Relaxed crystal structures

TlSbS2 (P-1), no spin, relaxed in r2SCAN+rVV10:
{"group": "P-1", "cell": {"a": 6.169, "b": 6.114, "c": 6.923, "alpha": 121.07, "beta": 106.74, "gamma": 82.07}, "sites": [["Tl", "2i", 0.379, 0.6063, 0.2707], ["Sb", "2i", 0.907, 0.126, 0.2729], ["S", "2i", 0.275, 0.0539, 0.1768], ["S", "2i", 0.8524, 0.7284, 0.2543]]}

TlAuS2 (C2/c), relaxed in r2SCAN+rVV10:
{"group": "C2/c", "cell": {"a": 6.278, "b": 9.528, "c": 6.795, "beta": 98.36}, "sites": [["Tl", "4e", 0, 0.5685, 0.25], ["Au", "4a", 0, 0, 0], ["S", "8f", 0.0703, 0.2247, 0.1181]]}

TlAuS2 (Cmcm), no spin, relaxed in r2SCAN+rVV10:
{"group": "Cmcm", "cell": {"a": 6.937, "b": 10.579, "c": 6.133}, "sites": [["Tl", "4c", 0, 0.3456, 0.25], ["Au", "4a", 0, 0, 0], ["S", "8g", 0.2305, 0.0785, 0.25]]}

TlSbS2 (P-1), relaxed in r2SCAN+rVV10:
{"group": "P-1", "cell": {"a": 6.169, "b": 6.114, "c": 6.452, "alpha": 113.19, "beta": 100.27, "gamma": 97.93}, "sites": [["Tl", "2i", 0.379, 0.6644, 0.2707], ["Sb", "2i", 0.907, 0.1469, 0.2729], ["S", "2i", 0.275, 0.1229, 0.1768], ["S", "2i", 0.8524, 0.5258, 0.2543]]}

TlAsS2 (P-1), no spin, relaxed in r2SCAN+rVV10:
{"group": "P-1", "cell": {"a": 5.98, "b": 6.095, "c": 6.59, "alpha": 116.67, "beta": 103.63, "gamma": 89.06}, "sites": [["Tl", "2i", 0.3362, 0.6762, 0.2917], ["As", "2i", 0.9077, 0.1644, 0.2411], ["S", "2i", 0.2674, 0.1195, 0.1537], ["S", "2i", 0.8203, 0.5165, 0.2401]]}

TlAsS2 (P21), relaxed in r2SCAN+rVV10:
{"group": "P2_1", "cell": {"a": 6.348, "b": 5.709, "c": 6.001, "beta": 75.79}, "sites": [["Tl", "2a", 0.4649, 0.431, 0.3099], ["As", "2a", 0.0082, -0.0194, 0.2013], ["S", "2a", -0.0043, 0.3951, 0.1754], ["S", "2a", 0.3465, 0.9296, 0.2043]]}

TlAsS2 (P1), no spin, relaxed in r2SCAN+rVV10:
{"group": "P1", "cell": {"a": 6.302, "b": 5.758, "c": 6.028, "alpha": 98.93, "beta": 75.21, "gamma": 86.69}, "sites": [["Tl", "1a", 0.4649, 0.481, 0.3099], ["Tl", "1a", 0.5633, 0.9326, 0.6908], ["As", "1a", 0.0176, 0.0379, 0.2079], ["As", "1a", 1.0111, 0.4693, 0.802], ["S", "1a", 0.9968, 0.4484, 0.1852], ["S", "1a", 0.0237, 0.8846, 0.8249], ["S", "1a", 0.3599, 0.9759, 0.2084], ["S", "1a", 0.6724, 0.4322, 0.7894]]}

CsBiS2 (C2/c), relaxed in r2SCAN+rVV10:
{"group": "C2/c", "cell": {"a": 9.335, "b": 10.032, "c": 7.144, "beta": 119.61}, "sites": [["Cs", "4e", 0, 0.1376, 0.25], ["Bi", "4e", 0, 0.5784, 0.25], ["S", "8f", 0.1947, 0.4211, 0.2069]]}
